Relaxed point defects in Bi2SiO5 (Cmc21)

Each is one defect in a periodic cell, named by the atoms that it adds and removes. Nearby atoms may have rearranged, and its site needn't be the most stable one. Unless it was free, the lattice is the bulk crystal's, which may come from another functional.

Si in place of one O atom (Bi16O39Si9, charge +4), loosely relaxed in r2SCAN:
64
Lattice="7.6178 2.7447 5.3405 7.6178 2.7447 -5.3405 0 10.9789 0" pbc="T T T"
Si 7.543 11.819 -4.387
Si 7.586 6.244 -4.311
O 7.511 5.476 -2.864
O 7.384 11.157 -2.884
O 8.811 3.425 -1.786
O 6.237 9.196 -1.695
O 9.024 9.357 -1.691
Bi 2.513 4.499 -1.575
Si 7.582 10.086 -1.605
Si 7.619 4.477 -1.546
Bi 5.208 7.083 -1.364
Bi 2.55 9.727 -1.418
O 6.133 3.886 -1.306
Bi 12.936 9.787 -1.302
Bi 4.974 12.449 -1.276
Bi 12.688 15.342 -1.306
Bi 10.198 12.42 -1.217
Bi 9.903 7.227 -1.088
O 7.943 5.394 -0.177
O 11.347 5.622 -0.151
O 3.85 5.655 -0.234
O 11.463 8.352 -0.159
O 7.525 10.965 -0.203
O 3.843 8.312 -0.119
O 3.732 11.073 -0.114
O 11.64 11.06 -0.125
O 11.464 13.793 -0.08
O 3.818 3.04 0.276
O 13.889 15.525 0.635
O 6.297 7.199 0.849
O 14.023 10.046 0.834
Bi 5.667 4.111 0.934
O 1.427 9.665 0.871
O 6.33 12.976 0.926
O 1.483 4.135 0.962
O 9.106 12.688 1.03
Si 7.715 6.491 1.103
O 9.067 7.377 1.105
Si 7.627 12.019 1.074
Bi 2.655 6.839 1.207
Bi 12.613 6.759 1.261
Bi 5.154 9.418 1.341
Bi 10.243 9.691 1.265
Bi 10.141 3.917 1.38
Bi 2.183 11.746 1.411
Bi 12.844 12.268 1.374
Si 2.902 3.491 1.623
O 3.587 4.884 2.253
O 11.462 8.282 2.435
O 7.69 5.61 2.499
O 3.947 7.967 2.514
O 3.724 10.762 2.541
O 11.509 10.987 2.543
O 7.473 11.17 2.491
O 11.529 13.721 2.594
O 11.401 5.509 2.657
O 6.219 3.632 3.4
O 6.34 9.006 3.424
O 9.095 9.331 3.517
O 9 3.606 3.564
Si 7.616 9.974 3.638
Si 7.609 4.405 3.672
O 7.5 5.151 5.148
O 7.476 10.639 5.138

Si in place of one O atom (Bi16O39Si9, charge -2), loosely relaxed in r2SCAN:
64
Lattice="7.6178 2.7447 5.3405 7.6178 2.7447 -5.3405 0 10.9789 0" pbc="T T T"
Si 7.644 6.649 -4.528
Si 7.601 11.906 -4.376
O 7.665 11.117 -2.927
Si 7.647 6.242 -2.349
O 6.215 9.277 -1.774
O 9.042 9.252 -1.75
Si 7.635 10.023 -1.662
O 8.97 3.473 -1.615
O 6.209 3.458 -1.519
Bi 12.802 9.83 -1.457
Bi 2.527 4.293 -1.449
Bi 5.202 7.052 -1.353
Bi 2.434 9.805 -1.368
Bi 12.707 15.264 -1.369
Si 7.59 4.273 -1.318
Bi 10.105 7.047 -1.342
Bi 5.043 12.464 -1.309
Bi 10.095 12.472 -1.343
O 3.856 5.49 -0.171
O 7.637 10.87 -0.241
O 11.469 11.059 -0.192
O 11.417 13.758 -0.152
O 3.707 2.756 -0.106
O 11.481 5.507 -0.089
O 3.659 8.413 -0.105
O 3.651 11.084 -0.099
O 11.766 8.387 -0.023
O 7.607 4.81 0.29
O 1.439 4.648 0.54
O 13.995 10.334 0.456
O 6.269 7.123 0.797
O 1.28 10.094 0.819
O 13.795 15.373 0.84
O 9.043 7.013 0.886
O 8.965 12.81 0.869
Si 7.609 11.96 1.017
O 6.162 12.661 0.971
Si 7.618 6.289 1.072
Bi 2.565 6.722 1.227
Bi 10.329 9.48 1.232
Bi 12.694 12.271 1.25
Bi 5.001 3.962 1.266
Bi 10.185 3.996 1.3
Bi 12.771 6.722 1.321
Bi 4.945 9.563 1.264
Bi 2.396 1.286 1.388
O 11.451 10.943 2.424
O 3.789 5.449 2.455
O 11.494 5.398 2.549
O 3.795 8.203 2.485
O 11.52 8.158 2.515
O 3.716 10.918 2.526
O 7.712 11.158 2.454
O 11.4 13.643 2.549
O 3.737 2.674 2.576
O 7.537 5.776 2.647
O 6.231 9.26 3.444
O 8.976 3.737 3.524
O 9.025 9.155 3.468
O 6.227 3.66 3.589
Si 7.656 9.982 3.621
Si 7.583 4.514 3.713
O 7.688 10.768 5.087
O 7.588 5.302 5.161

Si in place of one O atom (Bi16O39Si9, charge +7, atomic moments summing to 0.9 μB), loosely relaxed in r2SCAN:
64
Lattice="7.6178 2.7447 5.3405 7.6178 2.7447 -5.3405 0 10.9789 0" pbc="T T T"
Si 7.545 6.223 -4.264
O 9.047 6.864 -4.283
Si 7.522 11.932 -4.331
O 7.413 11.097 -2.909
O 7.413 5.501 -2.792
O 6.351 8.969 -1.865
O 8.936 3.561 -1.782
O 9.116 9.306 -1.835
Si 7.635 9.953 -1.694
Si 7.618 4.47 -1.504
Bi 2.59 9.796 -1.539
Bi 5.197 7.086 -1.34
Bi 12.879 9.819 -1.324
Bi 4.975 12.528 -1.325
O 6.203 3.741 -1.237
Bi 10.24 12.587 -1.212
Bi 12.822 15.322 -1.178
Bi 9.949 7.181 -1.138
O 7.491 10.731 -0.252
O 3.82 8.322 -0.171
O 11.548 11.097 -0.15
O 7.864 5.391 -0.11
O 11.393 5.623 -0.148
O 11.424 8.365 -0.134
O 3.754 11.034 -0.143
O 11.53 13.824 -0.064
O 3.468 5.502 0.197
O 3.817 2.887 0.335
O 13.955 9.991 0.796
O 9.107 12.552 0.826
O 13.85 15.626 0.792
O 6.28 7.298 0.86
O 1.403 9.826 0.946
O 6.315 12.742 0.875
Si 3.047 4.16 1.03
Si 7.65 11.824 0.965
Si 7.635 6.487 1.14
Bi 2.407 7.243 1.132
Bi 5.862 3.81 1.153
Bi 10.255 9.75 1.235
Bi 2.279 0.856 1.257
Bi 10.233 4.048 1.339
Bi 12.615 6.838 1.308
O 9.032 7.317 1.298
Bi 12.896 12.239 1.341
Bi 5.176 9.423 1.355
O 7.561 11.077 2.416
O 3.706 4.244 2.51
O 3.842 8.084 2.503
O 11.38 8.314 2.54
O 11.545 10.995 2.519
O 11.574 13.73 2.542
O 11.358 5.544 2.599
O 7.556 5.617 2.561
O 3.75 10.899 2.552
O 6.47 3.418 3.373
Bi 9.8 7.234 3.455
O 6.274 9.076 3.499
O 9.173 3.767 3.63
Si 7.701 4.408 3.731
O 9.047 9.318 3.66
Si 7.589 10.009 3.67
O 7.433 10.864 5.079
O 7.488 5.09 5.216

Si in place of one O atom (Bi16O39Si9, charge -1, atomic moments summing to 0.6 μB), loosely relaxed in r2SCAN:
64
Lattice="7.6178 2.7447 5.3405 7.6178 2.7447 -5.3405 0 10.9789 0" pbc="T T T"
Si 7.63 6.629 -4.534
Si 7.611 11.908 -4.37
O 7.671 11.112 -2.925
Si 7.623 6.309 -2.326
O 6.212 9.274 -1.774
O 9.051 9.246 -1.75
Si 7.638 10.016 -1.66
O 6.214 3.49 -1.552
O 8.989 3.54 -1.626
Bi 12.771 9.834 -1.453
Bi 2.534 4.287 -1.448
Bi 2.439 9.805 -1.372
Bi 12.72 15.253 -1.377
Si 7.593 4.301 -1.318
Bi 5.124 7.072 -1.321
Bi 10.181 7.056 -1.31
Bi 5.063 12.464 -1.319
Bi 10.098 12.492 -1.341
O 3.841 5.525 -0.177
O 7.643 10.865 -0.238
O 11.447 11.055 -0.173
O 3.73 2.754 -0.118
O 11.495 5.532 -0.106
O 11.625 8.339 -0.087
O 3.724 8.365 -0.138
O 3.684 11.059 -0.106
O 11.422 13.771 -0.149
O 7.601 4.84 0.286
O 13.956 10.286 0.484
O 1.442 4.611 0.572
O 6.262 7.151 0.806
O 1.311 10.071 0.822
O 9.042 7.055 0.875
O 8.967 12.817 0.867
O 13.812 15.399 0.852
Si 7.613 11.961 1.013
O 6.169 12.673 0.957
Si 7.619 6.319 1.073
Bi 2.441 1.253 1.349
Bi 5.03 3.941 1.274
Bi 10.172 3.99 1.299
Bi 2.537 6.705 1.263
Bi 12.775 6.692 1.327
Bi 4.99 9.543 1.278
Bi 10.266 9.475 1.26
Bi 12.691 12.26 1.27
O 7.707 11.152 2.45
O 3.786 5.431 2.467
O 11.501 5.398 2.539
O 3.789 8.204 2.478
O 11.51 8.168 2.498
O 3.744 10.917 2.523
O 11.44 10.928 2.458
O 11.391 13.641 2.543
O 3.759 2.661 2.563
O 7.555 5.789 2.645
O 8.982 3.73 3.527
O 9.008 9.143 3.473
O 6.22 9.252 3.453
O 6.23 3.665 3.553
Si 7.645 9.983 3.627
Si 7.587 4.515 3.7
O 7.675 10.77 5.089
O 7.578 5.288 5.159

Bi in place of one O atom (Bi17O39Si8, charge +1), loosely relaxed in r2SCAN:
64
Lattice="7.6178 2.7447 5.3405 7.6178 2.7447 -5.3405 0 10.9789 0" pbc="T T T"
O 6.466 13.086 -4.505
Si 7.558 6.476 -4.331
Si 7.51 11.9 -4.33
O 7.689 5.652 -2.901
O 7.286 11.157 -2.873
O 11.309 8.33 -2.627
O 8.799 3.473 -1.892
O 6.325 9.036 -1.768
O 9.024 9.549 -1.66
Si 7.668 4.581 -1.629
Si 7.508 10.102 -1.611
Bi 12.638 15.265 -1.557
Bi 2.62 9.605 -1.539
O 6.153 4.059 -1.394
Bi 2.413 4.392 -1.355
Bi 5.128 6.839 -1.352
Bi 12.699 9.67 -1.419
Bi 10.206 12.385 -1.351
Bi 4.878 12.483 -1.37
Bi 9.79 7.473 -1.151
O 3.372 2.578 -0.257
O 8.077 5.506 -0.265
O 11.354 5.641 -0.296
O 3.796 10.864 -0.187
O 7.385 10.917 -0.191
O 14.966 13.511 -0.182
O 11.436 13.823 -0.238
O 3.799 5.506 -0.092
O 3.863 8.182 -0.143
O 11.523 11.053 -0.144
O 11.361 8.379 -0.006
O 1.156 4.741 0.731
O 6.349 12.973 0.896
O 6.231 7.01 0.997
O 8.915 7.574 1.031
O 1.481 9.532 0.96
O 13.721 9.914 1
Si 7.616 11.99 1.049
O 9.099 12.617 1.001
Bi 5.85 4.135 1.11
Si 7.741 6.472 1.092
Bi 2.118 11.596 1.14
Bi 10.206 3.914 1.2
Bi 12.602 6.741 1.184
Bi 2.574 6.802 1.249
Bi 5.133 9.377 1.284
Bi 12.909 12.056 1.298
Bi 10.166 9.633 1.423
Bi 3.379 3.199 1.906
O 11.384 5.456 2.442
O 3.739 10.767 2.431
O 8.002 5.606 2.489
O 3.864 8.155 2.534
O 7.44 11.162 2.469
O 11.499 13.679 2.5
O 11.399 8.256 2.583
O 11.556 10.941 2.567
O 6.264 3.854 3.402
O 6.316 9.033 3.472
O 9.065 9.446 3.625
Si 7.712 4.488 3.728
Si 7.555 10.027 3.69
O 8.962 3.493 3.777
O 7.602 5.332 5.143

Bi in place of one O atom (Bi17O39Si8, charge +3), loosely relaxed in r2SCAN:
64
Lattice="7.6178 2.7447 5.3405 7.6178 2.7447 -5.3405 0 10.9789 0" pbc="T T T"
Si 7.542 6.481 -4.376
Si 7.55 11.885 -4.253
O 8.953 12.683 -4.327
O 7.351 5.58 -3.001
O 7.469 11.108 -2.793
O 11.304 8.374 -2.671
O 9.095 3.943 -1.817
O 6.209 9.023 -1.814
O 8.966 9.193 -1.806
Si 7.669 4.655 -1.699
Si 7.538 9.908 -1.634
Bi 2.519 9.668 -1.461
O 6.434 3.649 -1.384
Bi 2.416 4.274 -1.378
Bi 12.684 9.842 -1.392
Bi 4.932 12.406 -1.399
Bi 10.173 12.527 -1.336
Bi 5.089 6.99 -1.242
Bi 9.934 7.232 -1.205
Bi 12.802 15.191 -1.204
O 7.659 5.689 -0.357
O 11.457 5.609 -0.284
O 3.582 2.617 -0.231
O 3.73 8.218 -0.094
O 7.553 10.532 -0.119
O 3.721 10.901 -0.142
O 11.377 11.037 -0.103
O 11.501 13.772 -0.105
O 3.701 5.378 0.027
O 11.391 8.314 -0.02
O 13.809 10.087 0.812
O 13.812 15.472 0.829
Bi 6.928 3.541 0.906
O 1.346 4.476 0.942
O 8.978 7.455 0.931
O 6.234 12.459 0.943
O 8.972 12.551 0.925
Si 7.586 6.651 1.034
O 6.175 7.394 0.963
Si 7.651 11.643 1.069
Bi 2.277 0.98 1.223
Bi 12.606 6.818 1.235
Bi 10.231 3.998 1.312
Bi 2.438 6.78 1.308
Bi 4.998 9.512 1.322
Bi 12.773 12.117 1.313
Bi 10.169 9.535 1.414
Bi 4.178 3.791 1.562
O 7.643 5.685 2.383
O 11.437 5.451 2.454
O 3.756 11.077 2.527
O 11.422 8.186 2.631
O 3.702 8.303 2.576
O 11.459 10.936 2.61
O 7.643 10.973 2.553
O 11.415 13.655 2.556
O 6.382 3.599 3.39
O 9.08 3.799 3.556
Si 7.66 4.552 3.653
O 8.986 9.103 3.718
O 6.157 9.167 3.658
Si 7.587 9.889 3.802
O 7.502 5.379 5.055
O 7.584 10.748 5.221

Bi in place of one O atom (Bi17O39Si8, charge +5), loosely relaxed in r2SCAN:
64
Lattice="7.6178 2.7447 5.3405 7.6178 2.7447 -5.3405 0 10.9789 0" pbc="T T T"
Si 7.513 11.752 -4.365
Si 7.521 6.362 -4.336
O 7.647 5.621 -2.861
O 7.345 11.141 -2.859
O 8.87 3.504 -1.9
O 6.278 9.13 -1.661
Si 7.687 4.535 -1.601
O 9.032 9.485 -1.584
Bi 2.574 9.669 -1.624
Bi 2.496 4.474 -1.548
Si 7.536 10.118 -1.549
O 6.179 3.965 -1.402
Bi 5.214 7.065 -1.361
Bi 12.835 9.777 -1.394
Bi 4.967 12.449 -1.348
Bi 10.212 12.462 -1.308
Bi 12.87 15.382 -1.243
Bi 9.721 7.497 -0.961
O 7.98 5.384 -0.176
O 3.854 5.583 -0.205
O 11.364 5.626 -0.237
O 3.842 8.271 -0.163
O 3.741 10.977 -0.219
O 7.44 11.001 -0.171
O 11.591 11.089 -0.16
O 11.374 8.419 -0.083
O 11.502 13.809 -0.149
O 3.881 2.968 0.054
O 13.969 15.584 0.672
Bi 5.666 4.185 0.756
O 1.361 4.368 0.879
O 6.201 7.02 0.911
O 1.438 9.509 0.871
O 13.859 10.042 0.863
O 6.332 13.035 0.924
Si 7.675 6.432 1.135
O 8.926 7.467 1.114
Bi 2.069 11.494 1.089
Si 7.603 12.052 1.101
O 9.108 12.665 1.096
Bi 10.214 3.952 1.246
Bi 2.647 6.842 1.163
Bi 12.551 6.845 1.222
Bi 5.099 9.443 1.287
Bi 10.21 9.768 1.344
Bi 12.856 12.218 1.276
Bi 2.874 3.282 1.913
O 3.638 5.166 2.427
O 3.661 10.794 2.398
O 7.785 5.527 2.503
O 3.872 8.055 2.51
O 11.418 8.303 2.467
O 11.554 10.997 2.525
O 7.42 11.181 2.515
O 11.521 13.728 2.519
O 11.396 5.515 2.574
O 6.338 8.958 3.393
O 6.196 3.652 3.476
O 9.089 9.369 3.559
Si 7.582 9.954 3.633
Si 7.602 4.398 3.735
O 8.966 3.546 3.824
O 7.36 10.611 5.142
O 7.462 5.231 5.165

Bi in place of one O atom (Bi17O39Si8, charge -1), loosely relaxed in r2SCAN:
64
Lattice="7.6178 2.7447 5.3405 7.6178 2.7447 -5.3405 0 10.9789 0" pbc="T T T"
Si 7.623 6.638 -4.708
Si 7.613 11.911 -4.389
O 7.749 11.163 -2.928
Bi 7.64 6.474 -2.252
O 9.045 9.266 -1.752
O 6.195 9.392 -1.769
Si 7.649 10.069 -1.658
O 6.26 3.387 -1.457
O 9.032 3.531 -1.538
Bi 2.53 4.249 -1.516
Bi 12.799 9.883 -1.521
Bi 2.338 9.843 -1.388
Bi 12.768 15.194 -1.395
Bi 10.398 7.012 -1.271
Bi 4.883 7.07 -1.283
Bi 5.043 12.39 -1.315
Bi 10.096 12.475 -1.337
Si 7.615 4.198 -1.178
O 3.802 5.453 -0.161
O 7.702 10.906 -0.231
O 11.446 11.04 -0.187
O 3.714 2.71 -0.113
O 11.604 5.502 -0.084
O 3.495 8.414 -0.07
O 3.631 11.065 -0.112
O 11.447 13.743 -0.146
O 11.813 8.354 -0.033
O 14.03 10.376 0.312
O 1.459 4.547 0.449
O 7.597 4.789 0.394
O 6.258 7.135 0.826
O 1.227 10.176 0.757
O 13.779 15.326 0.844
O 9.061 6.988 0.928
O 8.933 12.893 0.887
Si 7.616 11.981 1.03
O 6.138 12.622 0.988
Si 7.61 6.316 1.127
Bi 5.037 3.91 1.232
Bi 10.3 9.455 1.196
Bi 4.906 9.556 1.229
Bi 10.198 4.011 1.279
Bi 2.485 6.673 1.314
Bi 12.661 12.282 1.279
Bi 2.433 1.299 1.351
Bi 12.855 6.683 1.375
O 11.35 10.96 2.416
O 3.829 5.429 2.455
O 3.73 8.218 2.475
O 11.543 8.182 2.512
O 3.713 10.921 2.512
O 7.758 11.173 2.46
O 11.382 13.656 2.546
O 3.775 2.664 2.597
O 11.546 5.395 2.551
O 7.508 5.821 2.71
O 8.976 9.087 3.423
O 6.185 9.326 3.42
O 6.279 3.575 3.486
O 9.019 3.795 3.498
Si 7.65 9.976 3.605
Si 7.58 4.488 3.676
O 7.726 10.756 5.083
O 7.512 5.206 5.163

Bi in place of one O atom (Bi17O39Si8, charge +2, atomic moments summing to 0.8 μB), loosely relaxed in r2SCAN:
64
Lattice="7.6178 2.7447 5.3405 7.6178 2.7447 -5.3405 0 10.9789 0" pbc="T T T"
O 8.966 12.675 -4.38
Si 7.547 6.5 -4.342
Si 7.529 11.926 -4.255
O 7.406 5.59 -2.964
O 7.515 11.145 -2.784
O 11.306 8.385 -2.647
O 9.072 3.876 -1.806
O 6.17 9.107 -1.814
O 8.931 9.16 -1.834
Si 7.673 4.637 -1.666
Si 7.534 9.93 -1.647
Bi 2.521 9.687 -1.491
Bi 12.69 15.198 -1.451
O 6.4 3.682 -1.354
Bi 2.44 4.309 -1.373
Bi 12.679 9.813 -1.404
Bi 4.934 12.408 -1.426
Bi 5.058 6.95 -1.266
Bi 10.145 12.492 -1.343
Bi 9.929 7.243 -1.187
O 7.703 5.661 -0.318
O 3.583 2.604 -0.23
O 11.414 5.582 -0.227
O 3.732 10.905 -0.167
O 11.441 13.786 -0.171
O 3.736 8.236 -0.116
O 7.615 10.527 -0.119
O 11.381 11.032 -0.113
O 3.712 5.466 -0.031
O 11.398 8.315 -0.022
O 1.338 4.518 0.936
O 8.968 7.475 0.946
O 13.807 10.093 0.869
O 6.249 12.424 0.933
O 8.982 12.564 0.931
O 13.823 15.554 0.927
Bi 6.846 3.535 0.974
O 6.174 7.347 0.987
Si 7.599 6.635 1.059
Si 7.678 11.638 1.069
Bi 2.27 0.948 1.185
Bi 10.245 4.021 1.238
Bi 12.652 6.725 1.205
Bi 2.445 6.775 1.29
Bi 5.014 9.468 1.29
Bi 12.778 12.139 1.291
Bi 10.19 9.533 1.411
Bi 4.085 3.696 1.636
O 7.689 5.688 2.418
O 11.432 5.458 2.468
O 3.73 10.977 2.487
O 11.42 13.674 2.517
O 11.443 8.195 2.62
O 3.731 8.271 2.564
O 11.467 10.946 2.593
O 7.661 10.979 2.556
O 6.405 3.634 3.432
O 9.1 3.79 3.636
Si 7.695 4.563 3.695
O 8.978 9.125 3.734
O 6.165 9.161 3.653
Si 7.576 9.911 3.821
O 7.519 5.398 5.091
O 7.569 10.755 5.248

Bi in place of one O atom (Bi17O39Si8, charge +4, atomic moments summing to 0.8 μB), loosely relaxed in r2SCAN:
64
Lattice="7.6178 2.7447 5.3405 7.6178 2.7447 -5.3405 0 10.9789 0" pbc="T T T"
Si 7.555 6.455 -4.355
O 9.014 7.133 -4.351
Si 7.554 11.884 -4.262
O 8.971 12.661 -4.332
O 7.306 5.558 -2.976
O 7.463 11.116 -2.797
O 11.275 8.359 -2.673
O 9.12 3.967 -1.825
O 6.178 9.05 -1.798
O 8.94 9.175 -1.826
Si 7.679 4.645 -1.678
Si 7.523 9.913 -1.644
Bi 2.515 9.687 -1.478
Bi 2.419 4.261 -1.387
Bi 12.684 9.858 -1.372
Bi 4.94 12.397 -1.376
Bi 10.192 12.558 -1.38
O 6.504 3.583 -1.299
Bi 5.095 7.017 -1.26
Bi 9.901 7.24 -1.197
Bi 12.841 15.199 -1.209
O 11.478 5.609 -0.283
O 7.672 5.654 -0.326
O 3.585 2.616 -0.203
O 3.71 8.211 -0.099
O 7.561 10.536 -0.125
O 3.719 10.893 -0.149
O 11.369 11.057 -0.097
O 11.522 13.79 -0.111
O 3.73 5.385 0.01
O 11.373 8.32 -0.021
O 13.85 10.103 0.806
O 13.833 15.492 0.799
Bi 7.129 3.423 0.927
O 8.957 7.469 0.923
O 8.762 12.692 0.915
Si 7.574 6.642 1.041
O 6.155 7.372 0.953
O 6.155 12.442 0.989
Si 7.565 11.605 1.083
Bi 2.261 0.962 1.197
Bi 12.621 6.857 1.215
Bi 10.316 4.076 1.282
Bi 2.426 6.789 1.303
Bi 4.981 9.486 1.304
Bi 12.772 12.135 1.31
Bi 10.163 9.533 1.422
Bi 4.219 3.875 1.502
O 7.644 5.7 2.401
O 11.481 5.474 2.464
O 3.751 11.065 2.511
O 11.423 13.682 2.543
O 11.417 8.191 2.626
O 3.675 8.298 2.576
O 7.667 10.941 2.553
O 11.448 10.954 2.604
O 6.381 3.605 3.343
O 9.069 3.799 3.552
Si 7.655 4.559 3.657
O 8.979 9.072 3.741
O 6.145 9.157 3.652
Si 7.582 9.861 3.813
O 7.482 5.351 5.075
O 7.576 10.738 5.219
